Relaxed point defects in HoSbTe3 (R-3m)

Each is one defect in a periodic cell, named by the atoms that it adds and removes. Nearby atoms may have rearranged, and its site needn't be the most stable one. Unless it was free, the lattice is the bulk crystal's, which may come from another functional.

Te in place of one Ho atom (Ho13Sb14Te43, charge +1), loosely relaxed in r2SCAN+rVV10:
70
Lattice="-8.6216 -7.4665 0 2.1554 -11.1998 0 0 -2.4888 20.8684" pbc="T T T"
Te -6.466 -16.187 1.546
Te -0.002 -12.435 1.544
Te -6.467 -8.728 1.559
Te -4.312 -12.465 1.667
Te -2.211 -8.717 1.659
Te 0.007 -5.026 1.658
Te -4.288 -4.948 1.668
Te -6.47 -18.666 2.893
Ho -4.259 -14.934 3.315
Ho -6.483 -11.274 3.302
Ho -2.208 -11.168 3.308
Ho -0.06 -7.491 3.294
Ho -4.303 -7.423 3.303
Ho -2.117 -3.768 3.289
Te -6.474 -13.741 5.219
Te -2.121 -13.682 5.22
Te -4.345 -9.953 5.215
Te -0.05 -9.955 5.239
Te -6.424 -6.206 5.248
Te -2.151 -6.228 5.24
Te 0.003 -2.558 5.249
Sb -2.125 -8.741 7.247
Sb -6.496 -16.201 7.282
Sb -4.32 -12.452 7.299
Sb 0.012 -12.465 7.283
Sb -6.476 -8.701 7.288
Sb -4.358 -5.005 7.258
Sb -0.009 -4.942 7.255
Te -6.487 -18.662 8.936
Te -4.347 -14.926 8.924
Te -6.488 -11.189 8.926
Te -2.187 -11.197 8.922
Te -4.34 -7.458 8.923
Te -0.033 -7.477 8.923
Te -2.166 -3.725 8.928
Te -4.298 -17.431 11.975
Te -6.454 -13.697 11.974
Te -2.137 -13.694 11.968
Te -4.296 -9.966 11.974
Te 0.012 -9.964 11.975
Te -2.142 -6.232 11.973
Te 0.014 -2.5 11.975
Sb -6.465 -16.179 13.62
Sb -2.152 -16.176 13.616
Sb -4.307 -12.446 13.62
Sb 0.001 -12.444 13.622
Sb -6.463 -8.712 13.621
Sb -2.153 -8.711 13.62
Sb 0.002 -4.978 13.622
Te -6.474 -18.647 15.656
Te -4.326 -14.921 15.658
Te -0.019 -14.921 15.651
Te -6.475 -11.194 15.654
Te -2.17 -11.189 15.651
Te -0.008 -7.456 15.655
Te -4.327 -7.449 15.651
Ho -4.307 -17.412 17.643
Ho -6.47 -13.694 17.642
Ho -2.172 -13.682 17.634
Ho -4.315 -9.95 17.63
Ho -0.011 -9.948 17.631
Ho -2.161 -6.221 17.63
Ho -0.007 -2.482 17.622
Te -6.473 -16.191 19.249
Te -2.146 -16.163 19.248
Te -4.327 -12.435 19.248
Te -0.016 -12.44 19.212
Te -6.471 -8.707 19.218
Te -2.167 -8.707 19.224
Te -0.007 -4.975 19.215

Te in place of one Ho atom (Ho13Sb14Te43, charge -1), relaxed in r2SCAN+rVV10:
70
Lattice="-8.6216 -7.4665 0 2.1554 -11.1998 0 0 -2.4888 20.8684" pbc="T T T"
Te -0.363 -12.56 1.511
Te -6.441 -15.888 1.561
Te -6.073 -8.885 1.555
Te -4.33 -12.527 1.71
Te -2.104 -8.708 1.701
Te -4.303 -4.996 1.737
Te -0.009 -4.945 1.697
Te -6.459 -18.715 2.036
Ho -6.448 -11.217 3.308
Ho -2.206 -11.17 3.338
Ho -0.004 -7.442 3.332
Ho -2.147 -3.701 3.304
Ho -4.283 -14.954 3.38
Ho -4.253 -7.456 3.353
Te -6.447 -13.701 5.285
Te -2.128 -13.666 5.282
Te -4.329 -9.97 5.287
Te -0.003 -9.941 5.278
Te -6.425 -6.245 5.313
Te -2.122 -6.198 5.286
Te 0.01 -2.524 5.303
Sb -2.017 -8.749 7.214
Sb -4.427 -5.067 7.244
Sb -0.007 -4.826 7.246
Sb -6.517 -16.161 7.318
Sb 0.025 -12.476 7.316
Sb -4.289 -12.436 7.331
Sb -6.45 -8.677 7.33
Te -4.34 -14.937 8.95
Te -2.15 -11.182 8.94
Te -6.479 -18.648 8.954
Te -6.46 -11.175 8.96
Te -0.019 -7.5 8.956
Te -4.363 -7.431 8.966
Te -2.121 -3.691 8.964
Te -2.138 -13.697 11.949
Te -2.146 -6.232 11.943
Te -4.304 -17.434 11.957
Te -6.462 -13.703 11.955
Te -4.294 -9.965 11.953
Te 0.013 -9.972 11.956
Te 0.018 -2.503 11.956
Sb -6.466 -16.183 13.603
Sb -2.158 -16.181 13.596
Sb -4.313 -12.452 13.595
Sb 0.002 -12.439 13.599
Sb -6.47 -8.718 13.598
Sb -2.159 -8.709 13.599
Sb -0.01 -4.98 13.6
Te -6.493 -18.661 15.645
Te -4.328 -14.921 15.639
Te -0.01 -14.93 15.642
Te -6.484 -11.186 15.645
Te -2.17 -11.19 15.638
Te -4.323 -7.454 15.643
Te -0.017 -7.457 15.645
Ho -4.338 -17.43 17.603
Ho -6.48 -13.675 17.609
Ho -2.15 -13.694 17.6
Ho -4.319 -9.951 17.618
Ho -0.019 -9.947 17.621
Ho -2.161 -6.223 17.62
Ho -0.012 -2.488 17.632
Te -6.479 -16.16 19.188
Te -2.192 -16.192 19.174
Te -4.298 -12.46 19.177
Te -0.018 -12.437 19.212
Te -6.474 -8.708 19.213
Te -2.172 -8.709 19.22
Te -0.009 -4.977 19.222

Te in place of one Ho atom (Ho13Sb14Te43, charge -3), loosely relaxed in r2SCAN+rVV10:
70
Lattice="-8.6216 -7.4665 0 2.1554 -11.1998 0 0 -2.4888 20.8684" pbc="T T T"
Te -0.575 -12.774 1.004
Te -6.407 -16.059 1.726
Te -2.031 -8.696 1.721
Te 0.064 -4.859 1.737
Te -4.296 -12.419 1.759
Te -6.28 -8.69 1.758
Te -4.276 -5.032 1.789
Te 1.064 -11.855 2.973
Ho -1.935 -11.239 3.23
Ho -2.094 -3.524 3.241
Ho -4.315 -14.934 3.3
Ho -6.372 -11.088 3.333
Ho -4.231 -7.505 3.348
Ho 0.115 -7.397 3.279
Te -6.405 -13.664 5.343
Te -2.116 -13.679 5.298
Te -4.181 -9.985 5.327
Te -2.079 -6.164 5.324
Te -6.415 -6.227 5.356
Te -0.033 -9.81 5.453
Te 0.064 -2.648 5.48
Sb -4.384 -5.062 7.241
Sb 0.036 -12.463 7.299
Sb -4.252 -12.397 7.334
Sb -6.38 -8.666 7.331
Sb -1.972 -8.661 7.297
Sb 0.052 -4.882 7.339
Sb -6.459 -16.139 7.368
Te -6.429 -18.667 8.96
Te -4.283 -14.893 8.987
Te -6.391 -11.155 9.005
Te -2.12 -11.165 8.973
Te -4.377 -7.382 9.04
Te -2.103 -3.678 8.989
Te 0.039 -7.548 9.106
Te -4.304 -17.435 11.889
Te -6.458 -13.703 11.912
Te -2.149 -13.699 11.901
Te -4.298 -9.961 11.907
Te 0.008 -9.974 11.893
Te -2.149 -6.236 11.896
Te 0.014 -2.515 11.895
Sb -6.479 -16.184 13.541
Sb -2.172 -16.182 13.54
Sb -0.017 -12.441 13.534
Sb -6.486 -8.715 13.543
Sb -2.173 -8.705 13.548
Sb -4.322 -12.449 13.555
Sb -0.018 -4.98 13.558
Te -6.525 -18.674 15.611
Te -4.345 -14.925 15.619
Te -0.029 -14.932 15.623
Te -6.491 -11.192 15.623
Te -2.173 -11.181 15.616
Te -4.348 -7.464 15.623
Te -0.011 -7.47 15.619
Ho -4.408 -17.462 17.557
Ho -6.478 -13.693 17.598
Ho -2.194 -13.658 17.562
Ho -4.337 -9.953 17.605
Ho -0.022 -9.942 17.604
Ho -2.158 -6.239 17.555
Ho -0.022 -2.489 17.595
Te -2.233 -16.208 19.08
Te -6.49 -16.18 19.205
Te -4.334 -12.444 19.203
Te -0.032 -12.445 19.171
Te -6.496 -8.716 19.204
Te -2.182 -8.7 19.197
Te -0.019 -4.985 19.172

Te in place of one Ho atom (Ho13Sb14Te43, charge -2, atomic moments summing to 0.6 μB), loosely relaxed in r2SCAN+rVV10:
70
Lattice="-8.6216 -7.4665 0 2.1554 -11.1998 0 0 -2.4888 20.8684" pbc="T T T"
Te -0.551 -12.78 1.04
Te -4.32 -12.497 1.749
Te -6.266 -8.725 1.73
Te -2.052 -8.702 1.702
Te 0.066 -4.912 1.723
Te -6.431 -16.226 1.754
Te -4.263 -5.023 1.765
Te 1.118 -11.634 2.856
Ho -1.966 -11.226 3.225
Ho -2.075 -3.58 3.245
Ho -4.282 -14.97 3.345
Ho -6.373 -11.109 3.322
Ho -4.252 -7.51 3.336
Ho 0.06 -7.425 3.31
Te -6.406 -13.677 5.319
Te -2.085 -13.667 5.262
Te -4.203 -9.978 5.311
Te -2.091 -6.159 5.295
Te -6.405 -6.229 5.353
Te 0.048 -2.594 5.42
Te -0.072 -9.808 5.469
Sb 0.044 -12.458 7.327
Sb -4.259 -12.385 7.331
Sb -6.399 -8.661 7.339
Sb -1.998 -8.657 7.312
Sb -4.397 -5.05 7.253
Sb 0.022 -4.865 7.289
Sb -6.469 -16.121 7.357
Te -6.439 -18.654 8.966
Te -4.29 -14.888 8.975
Te -6.407 -11.163 8.982
Te -2.131 -11.154 8.974
Te -4.401 -7.371 9.039
Te -2.102 -3.684 8.984
Te 0.034 -7.493 9.063
Te -4.303 -17.428 11.913
Te -6.45 -13.702 11.926
Te -2.146 -13.698 11.912
Te -4.296 -9.96 11.915
Te 0.014 -9.973 11.914
Te -2.149 -6.232 11.907
Te 0.022 -2.508 11.909
Sb -0.01 -12.445 13.549
Sb -6.47 -16.186 13.563
Sb -2.163 -16.18 13.557
Sb -4.316 -12.448 13.567
Sb -6.476 -8.713 13.556
Sb -2.165 -8.705 13.561
Sb -0.012 -4.977 13.565
Te -6.518 -18.67 15.616
Te -4.336 -14.924 15.625
Te -0.023 -14.927 15.622
Te -6.484 -11.19 15.623
Te -2.168 -11.181 15.618
Te -4.337 -7.457 15.623
Te -0.006 -7.467 15.622
Ho -4.398 -17.463 17.566
Ho -6.471 -13.692 17.608
Ho -2.184 -13.66 17.573
Ho -4.329 -9.954 17.609
Ho -0.02 -9.946 17.61
Ho -2.15 -6.238 17.565
Ho -0.014 -2.491 17.598
Te -2.226 -16.21 19.096
Te -6.486 -16.185 19.214
Te -4.324 -12.443 19.208
Te -0.021 -12.448 19.184
Te -6.489 -8.718 19.207
Te -2.175 -8.7 19.202
Te -0.012 -4.983 19.182

Ho in place of one Te atom (Ho15Sb14Te41, charge +1), relaxed in r2SCAN+rVV10:
70
Lattice="-8.6216 -7.4665 0 2.1554 -11.1998 0 0 -2.4888 20.8684" pbc="T T T"
Te -6.48 -16.171 1.641
Te 0.001 -12.451 1.646
Te -4.306 -12.435 1.643
Te -6.476 -8.696 1.652
Te -2.147 -8.697 1.67
Te -4.31 -4.979 1.652
Te 0.001 -4.969 1.672
Ho -4.31 -14.926 3.249
Ho -6.484 -18.652 3.256
Ho -6.452 -11.198 3.254
Ho -2.146 -11.198 3.272
Ho -4.331 -7.47 3.251
Ho 0.02 -7.474 3.276
Ho -2.163 -3.727 3.252
Te -4.346 -17.44 5.235
Te -2.181 -13.722 5.208
Te -6.45 -13.617 5.22
Te -4.272 -9.951 5.213
Te 0.028 -9.951 5.232
Te -2.161 -6.229 5.257
Te -0.029 -2.473 5.261
Sb -4.267 -12.449 7.145
Sb -2.131 -8.785 7.193
Sb -4.365 -5.008 7.18
Sb 0.049 -4.994 7.207
Sb -6.653 -8.642 7.456
Sb -6.441 -16.39 7.611
Sb 0.227 -12.443 7.583
Te -4.316 -14.898 8.893
Te -6.457 -11.182 8.88
Te -2.118 -11.236 8.903
Te -4.371 -7.478 8.897
Te -0.014 -7.485 8.911
Te -2.178 -3.787 8.907
Ho -6.431 -18.657 9.846
Te -4.332 -17.456 11.818
Te 0.073 -9.987 11.814
Te 0.001 -2.442 11.807
Te -6.446 -13.723 11.902
Te -2.124 -13.666 11.909
Te -4.326 -9.959 11.9
Te -2.157 -6.229 11.932
Sb -6.418 -16.215 13.52
Sb 0.019 -12.384 13.523
Sb -6.525 -8.729 13.513
Sb -2.006 -16.022 13.623
Sb -4.317 -12.44 13.574
Sb -2.348 -8.661 13.621
Sb 0.037 -5.169 13.595
Te -6.475 -18.647 15.592
Te -4.338 -14.921 15.593
Te -0.045 -14.919 15.573
Te -6.483 -11.164 15.592
Te -2.153 -11.195 15.587
Te -4.308 -7.473 15.567
Te -0.002 -7.424 15.558
Ho -4.35 -17.389 17.599
Ho -6.474 -13.652 17.602
Ho -2.19 -13.692 17.611
Ho -4.302 -9.958 17.604
Ho -0.014 -9.99 17.601
Ho -2.163 -6.215 17.604
Ho 0.033 -2.464 17.607
Te -6.502 -16.163 19.173
Te -2.175 -16.192 19.178
Te -0.006 -12.463 19.179
Te -4.323 -12.433 19.205
Te -6.459 -8.684 19.182
Te -2.142 -8.706 19.18
Te -0.018 -4.953 19.18

Ho in place of one Te atom (Ho15Sb14Te41, charge +3), loosely relaxed in r2SCAN+rVV10:
70
Lattice="-8.6216 -7.4665 0 2.1554 -11.1998 0 0 -2.4888 20.8684" pbc="T T T"
Ho -0.969 -7.416 0.542
Ho -4.228 -16.21 1.421
Te -3.445 -5.347 1.537
Te -6.457 -8.124 1.599
Te -2.779 -9.471 1.726
Te 0.002 -12.616 1.807
Te 1.447 -8.882 1.752
Te 0.429 -5.053 1.867
Ho -5.915 -10.777 2.798
Te -4.505 -13.464 2.917
Ho 2.097 -11.345 3.497
Ho -4.098 -7.445 3.543
Ho -1.801 -3.817 3.492
Ho -2.041 -11.588 3.633
Ho -7.307 -14.501 4.063
Te -4.298 -17.189 4.974
Te -8.017 -10.193 5.042
Te -1.655 -6.41 5.171
Te -4.166 -10.001 5.293
Te 0.094 -9.936 5.282
Te -1.756 -13.932 5.484
Sb -4.881 -12.953 6.837
Sb -6.206 -8.73 7.281
Sb 0.483 -5.251 7.276
Sb 0.089 -12.617 7.366
Sb -1.92 -8.896 7.448
Sb -4.096 -5.072 7.385
Sb -6.319 -16.404 7.463
Te -6.105 -11.268 8.834
Te -4.215 -14.913 8.858
Te -1.936 -11.326 8.941
Te -4.131 -7.592 9.047
Te -2.063 -3.851 8.979
Te -6.208 -18.729 9.081
Te 0.196 -7.535 9.058
Te -4.335 -17.222 12.031
Te -6.54 -13.512 12.036
Te -2.223 -13.535 12.029
Te -4.35 -9.818 12.034
Te -0.05 -9.787 12.013
Te -2.238 -6.051 12.04
Te -0.047 -2.316 12.004
Sb -0.074 -12.257 13.638
Sb -0.107 -4.79 13.649
Sb -6.563 -15.981 13.658
Sb -2.274 -15.983 13.702
Sb -4.367 -12.269 13.671
Sb -6.523 -8.534 13.652
Sb -2.229 -8.52 13.665
Te -6.491 -18.514 15.725
Te -2.257 -11.043 15.715
Te -0.107 -7.235 15.71
Te -4.437 -14.729 15.762
Te -0.086 -14.664 15.793
Te -6.613 -10.99 15.761
Te -4.404 -7.271 15.768
Ho -0.008 -9.783 17.503
Ho -4.445 -9.828 17.616
Ho -4.391 -17.165 17.693
Ho -6.627 -13.511 17.724
Ho -2.323 -13.516 17.718
Ho -2.267 -5.903 17.679
Ho -0.115 -2.295 17.758
Te -2.201 -8.527 19.088
Te -6.634 -16.057 19.341
Te -4.471 -12.249 19.295
Te -0.17 -12.162 19.331
Te -2.273 -15.985 19.394
Te -6.524 -8.45 19.362
Te -0.12 -4.775 19.363

Ho in place of one Te atom (Ho15Sb14Te41, charge +5), loosely relaxed in r2SCAN+rVV10:
70
Lattice="-8.6216 -7.4665 0 2.1554 -11.1998 0 0 -2.4888 20.8684" pbc="T T T"
Te 0.048 -12.358 1.637
Te -0.016 -5.16 1.632
Te -4.588 -4.964 1.628
Te -4.372 -12.576 1.662
Te -6.619 -8.683 1.653
Te -2.161 -8.677 1.669
Ho -2.236 -3.764 3.11
Ho -6.515 -11.271 3.232
Ho -2.184 -11.185 3.23
Ho -4.436 -7.485 3.243
Ho -0.338 -7.361 3.546
Ho -4.123 -14.784 3.59
Ho 2.107 -11.535 3.553
Te -4.413 -17.407 5.201
Te -6.549 -13.763 5.191
Te -4.365 -9.985 5.216
Te 0 -9.967 5.192
Te -2.04 -13.642 5.263
Te -2.349 -6.141 5.259
Te -0.091 -2.693 5.257
Sb -6.527 -16.203 7.327
Sb -4.357 -12.432 7.306
Sb -6.511 -8.763 7.303
Sb -2.249 -8.745 7.292
Sb 0.018 -12.458 7.396
Sb -0.096 -5.081 7.382
Sb -4.432 -4.945 7.395
Te -6.495 -18.674 8.998
Te -4.412 -14.905 8.994
Te -6.52 -11.211 8.951
Te -2.239 -11.186 8.953
Te -4.401 -7.496 8.951
Te -0.094 -7.518 8.988
Te -2.228 -3.746 9.01
Te -2.089 -13.692 11.947
Te -4.22 -9.931 11.949
Te -4.24 -17.411 11.958
Te -6.415 -13.668 11.957
Te 0.086 -9.957 11.962
Te -2.084 -6.22 11.985
Te 0.07 -2.483 11.953
Sb -4.248 -12.418 13.549
Sb -6.429 -16.157 13.604
Sb -2.121 -16.16 13.598
Sb 0.08 -12.453 13.6
Sb -6.386 -8.667 13.597
Sb -2.063 -8.702 13.601
Sb 0.062 -4.931 13.603
Te -6.424 -18.646 15.644
Te -4.272 -14.875 15.683
Te 0.015 -14.896 15.694
Te -2.081 -11.222 15.683
Te -6.393 -11.146 15.676
Te -4.252 -7.476 15.665
Te 0.072 -7.42 15.679
Ho -4.18 -17.361 17.487
Ho 0.008 -9.886 17.524
Ho 0.041 -2.534 17.521
Ho -6.409 -13.557 17.604
Ho -4.152 -9.997 17.594
Ho -2.154 -13.7 17.656
Ho -2.1 -6.209 17.659
Te -2.134 -16.178 19.24
Te -6.392 -16.125 19.219
Te -6.369 -8.708 19.191
Te -2.084 -8.721 19.239
Te 0.057 -4.935 19.232
Te -4.259 -12.421 19.275
Te 0.104 -12.389 19.305
Ho -6.28 -18.598 20.648

Ho in place of one Te atom (Ho15Sb14Te41, charge -1), relaxed in r2SCAN+rVV10:
70
Lattice="-8.6216 -7.4665 0 2.1554 -11.1998 0 0 -2.4888 20.8684" pbc="T T T"
Te -6.466 -16.186 1.685
Te -4.291 -12.451 1.685
Te 0.011 -12.45 1.689
Te -6.464 -8.702 1.664
Te -2.129 -8.722 1.705
Te -4.306 -4.987 1.696
Te -0.014 -4.989 1.684
Ho -6.457 -18.674 3.306
Ho -4.305 -14.934 3.317
Ho -6.473 -11.208 3.283
Ho -2.144 -11.207 3.325
Ho -4.325 -7.486 3.285
Ho 0.03 -7.484 3.318
Ho -2.149 -3.723 3.305
Te -6.473 -13.626 5.232
Te -4.254 -9.976 5.242
Te -2.18 -13.757 5.271
Te 0.025 -9.966 5.297
Te -6.45 -6.259 5.262
Te -2.161 -6.243 5.292
Te 0.009 -2.506 5.255
Sb -4.309 -12.441 7.191
Sb -2.192 -8.759 7.228
Sb 0.036 -4.982 7.231
Sb -4.357 -4.955 7.266
Sb -6.683 -8.61 7.504
Sb -6.501 -16.42 7.609
Sb 0.206 -12.32 7.745
Te -6.491 -11.184 8.941
Te -0.043 -7.475 8.938
Te -4.327 -14.918 8.955
Te -2.207 -11.199 8.956
Te -4.395 -7.475 8.963
Te -2.169 -3.755 8.98
Ho -6.343 -18.652 9.814
Te -4.298 -17.427 11.843
Te 0.082 -9.977 11.797
Te 0.019 -2.442 11.803
Te -6.449 -13.712 11.865
Te -2.121 -13.661 11.863
Te -4.323 -9.946 11.87
Te -2.154 -6.217 11.899
Sb -6.42 -16.195 13.501
Sb -4.32 -12.431 13.526
Sb 0.013 -12.378 13.484
Sb -6.516 -8.72 13.502
Sb -2.017 -16.014 13.594
Sb -2.327 -8.654 13.581
Sb 0.03 -5.148 13.564
Te -6.473 -18.645 15.584
Te -4.331 -14.919 15.59
Te -0.027 -14.916 15.585
Te -6.48 -11.177 15.594
Te -2.161 -11.185 15.578
Te -4.298 -7.461 15.568
Te 0.005 -7.416 15.563
Ho -4.344 -17.391 17.581
Ho -6.469 -13.653 17.593
Ho -2.181 -13.686 17.589
Ho -4.299 -9.953 17.583
Ho -0.016 -9.983 17.58
Ho -2.16 -6.206 17.593
Ho 0.036 -2.464 17.587
Te -6.5 -16.167 19.165
Te -2.177 -16.183 19.168
Te 0 -12.457 19.169
Te -4.313 -12.429 19.192
Te -6.452 -8.686 19.174
Te -2.142 -8.704 19.169
Te -0.011 -4.949 19.179

Ho in place of one Te atom (Ho15Sb14Te41, charge -3), loosely relaxed in r2SCAN+rVV10:
70
Lattice="-8.6216 -7.4665 0 2.1554 -11.1998 0 0 -2.4888 20.8684" pbc="T T T"
Te -4.238 -12.465 1.632
Te 0.059 -12.48 1.628
Te -6.421 -8.723 1.611
Te -2.084 -8.73 1.648
Te -4.3 -4.99 1.644
Te 0.01 -5.011 1.641
Te -6.45 -16.188 1.666
Ho -6.409 -18.701 3.236
Ho -6.426 -11.247 3.217
Ho -4.271 -7.501 3.22
Ho -2.135 -3.765 3.234
Ho -4.28 -14.926 3.276
Ho -2.068 -11.229 3.258
Ho 0.05 -7.496 3.3
Te -4.168 -10.002 5.125
Te 0.029 -2.542 5.096
Te -2.123 -13.761 5.23
Te -6.418 -13.656 5.194
Te 0.072 -9.968 5.244
Te -6.41 -6.263 5.157
Te -2.148 -6.238 5.219
Sb -4.169 -12.455 7.11
Sb -6.679 -8.716 7.105
Sb -2.01 -8.885 7.152
Sb 0.079 -5.043 7.195
Sb -4.31 -5.014 7.309
Sb -6.295 -16.544 7.721
Sb 0.487 -12.393 7.887
Te -6.494 -11.118 8.833
Te 0.032 -7.455 8.842
Te -4.25 -14.875 8.924
Te -2.109 -11.223 8.883
Te -4.578 -7.521 8.917
Te -2.115 -3.812 8.979
Ho -5.675 -19.072 9.767
Te 0.707 -10.09 11.102
Te -6.499 -13.666 11.89
Te -4.231 -17.395 11.973
Te -2.212 -13.577 11.964
Te -4.35 -9.998 11.997
Te -2.17 -6.291 11.992
Te -0.005 -2.444 11.985
Sb -0.335 -11.683 13.223
Sb -6.488 -16.226 13.373
Sb -4.414 -12.479 13.612
Sb -2.136 -9.191 13.632
Sb -6.579 -8.743 13.646
Sb -0.085 -5.091 13.561
Sb -1.981 -16.116 13.7
Te -6.621 -18.562 15.623
Te -4.44 -14.895 15.613
Te -0.09 -14.848 15.617
Te -0.091 -7.404 15.64
Te -6.575 -11.1 15.678
Te -4.436 -7.38 15.697
Te -2.442 -11.116 15.838
Ho -4.438 -17.368 17.587
Ho -2.289 -13.705 17.608
Ho -6.582 -13.644 17.597
Ho -0.114 -9.879 17.628
Ho -2.258 -6.145 17.573
Ho -0.113 -2.397 17.58
Ho -4.468 -9.836 17.736
Te -6.581 -16.108 19.219
Te -2.27 -16.148 19.214
Te -4.42 -12.407 19.206
Te -0.141 -12.4 19.169
Te -2.239 -8.609 19.238
Te -0.1 -4.884 19.175
Te -6.668 -8.607 19.257

Ho in place of one Te atom (Ho15Sb14Te41, charge +2, atomic moments summing to 0.5 μB), relaxed in r2SCAN+rVV10:
70
Lattice="-8.6216 -7.4665 0 2.1554 -11.1998 0 0 -2.4888 20.8684" pbc="T T T"
Ho -0.658 -7.253 0.493
Ho -4.056 -16.181 1.441
Te -3.295 -5.32 1.489
Te -2.43 -9.261 1.643
Te 1.645 -8.943 1.59
Te -6.345 -8.347 1.584
Te 0.069 -12.641 1.788
Te -4.321 -13.284 2.491
Te 0.428 -5.397 2.564
Ho -6.075 -10.873 3.095
Ho -6.464 -18.798 3.391
Ho -4.026 -7.494 3.42
Ho -2.009 -11.461 3.529
Ho -1.92 -3.758 3.614
Ho -6.555 -14.963 4.199
Te -4.228 -16.925 4.581
Te -8.186 -10.006 5.225
Te 0.119 -9.869 5.208
Te -4.169 -9.969 5.258
Te -1.852 -13.762 5.515
Te -2.055 -6.252 5.469
Sb -5.135 -13.156 6.602
Sb -4.027 -5.059 7.299
Sb 0.474 -5.119 7.253
Sb 0.035 -12.54 7.417
Sb -1.976 -8.908 7.45
Sb -6.27 -8.663 7.495
Sb -6.345 -16.247 7.573
Te -4.364 -14.678 8.856
Te -6.224 -11.105 8.93
Te -1.994 -11.281 9.008
Te 0.134 -7.461 9.007
Te -2.172 -3.768 9.028
Te -4.076 -7.519 9.096
Te -6.269 -18.684 9.168
Te -4.355 -17.238 12.003
Te -2.25 -13.58 12.002
Te -6.571 -13.54 12.012
Te -4.366 -9.849 12.009
Te -0.067 -9.816 11.988
Te -2.257 -6.08 12.041
Te -0.07 -2.359 11.961
Sb -6.588 -16.008 13.64
Sb -4.399 -12.307 13.642
Sb -0.102 -12.302 13.604
Sb -6.552 -8.567 13.615
Sb -0.123 -4.814 13.641
Sb -2.3 -16.022 13.7
Sb -2.24 -8.56 13.651
Te -6.503 -18.543 15.714
Te -2.282 -11.091 15.693
Te -6.625 -11.03 15.748
Te -0.117 -7.259 15.706
Te -4.468 -14.775 15.782
Te -0.1 -14.707 15.783
Te -4.447 -7.303 15.764
Ho -0.039 -9.832 17.463
Ho -4.461 -9.881 17.604
Ho -4.431 -17.221 17.724
Ho -2.331 -13.554 17.709
Ho -6.643 -13.539 17.737
Ho -2.285 -5.959 17.66
Ho -0.113 -2.331 17.739
Te -2.221 -8.593 19.053
Te -4.471 -12.293 19.294
Te -0.156 -12.203 19.279
Te -6.704 -16.084 19.389
Te -2.286 -16.03 19.377
Te -6.522 -8.526 19.372
Te -0.149 -4.811 19.352

Ho in place of one Te atom (Ho15Sb14Te41, charge +4, atomic moments summing to 0.5 μB), loosely relaxed in r2SCAN+rVV10:
70
Lattice="-8.6216 -7.4665 0 2.1554 -11.1998 0 0 -2.4888 20.8684" pbc="T T T"
Te 0.028 -12.387 1.637
Te -6.58 -8.671 1.647
Te -0.019 -5.109 1.634
Te -4.512 -4.971 1.63
Te -4.393 -12.565 1.657
Te -2.143 -8.711 1.662
Ho -6.523 -11.236 3.234
Ho -2.2 -11.222 3.231
Ho -4.383 -7.485 3.238
Ho -2.222 -3.76 3.159
Ho -6.51 -18.843 3.438
Ho -0.187 -7.427 3.432
Ho -4.244 -14.879 3.473
Te -4.37 -17.438 5.222
Te -6.533 -13.726 5.211
Te -2.134 -13.699 5.228
Te -4.359 -9.984 5.21
Te -0.024 -9.981 5.209
Te -2.243 -6.196 5.221
Te -0.076 -2.579 5.218
Sb -6.523 -16.202 7.291
Sb -0.016 -12.47 7.326
Sb -4.354 -12.45 7.281
Sb -6.514 -8.764 7.28
Sb -2.231 -8.738 7.267
Sb -4.398 -4.975 7.328
Sb -0.079 -5.041 7.322
Te -6.525 -18.681 8.939
Te -4.383 -14.93 8.943
Te -6.519 -11.213 8.93
Te -2.229 -11.191 8.922
Te -4.387 -7.491 8.921
Te -0.079 -7.482 8.936
Te -2.225 -3.747 8.958
Te -4.248 -17.417 11.976
Te -6.414 -13.67 11.968
Te -2.097 -13.692 11.962
Te -4.228 -9.934 11.966
Te 0.083 -9.945 11.974
Te -2.09 -6.219 11.996
Te 0.059 -2.482 11.968
Sb -6.431 -16.152 13.625
Sb -2.126 -16.162 13.613
Sb -4.255 -12.419 13.575
Sb 0.068 -12.444 13.613
Sb -6.397 -8.671 13.617
Sb -2.073 -8.701 13.618
Sb 0.057 -4.932 13.615
Te -6.43 -18.642 15.666
Te -4.276 -14.877 15.71
Te 0.018 -14.886 15.706
Te -6.404 -11.156 15.705
Te -2.097 -11.212 15.709
Te -4.266 -7.472 15.686
Te 0.071 -7.428 15.696
Ho -4.201 -17.364 17.534
Ho -6.415 -13.579 17.644
Ho -4.181 -9.984 17.632
Ho 0.005 -9.895 17.562
Ho 0.039 -2.522 17.561
Ho -2.148 -13.693 17.68
Ho -2.105 -6.206 17.665
Te -6.397 -8.695 19.236
Te -2.129 -16.176 19.256
Te -6.408 -16.146 19.26
Te -4.261 -12.422 19.295
Te 0.095 -12.387 19.329
Te -2.094 -8.709 19.256
Te 0.044 -4.939 19.253
Ho -6.314 -18.608 20.833
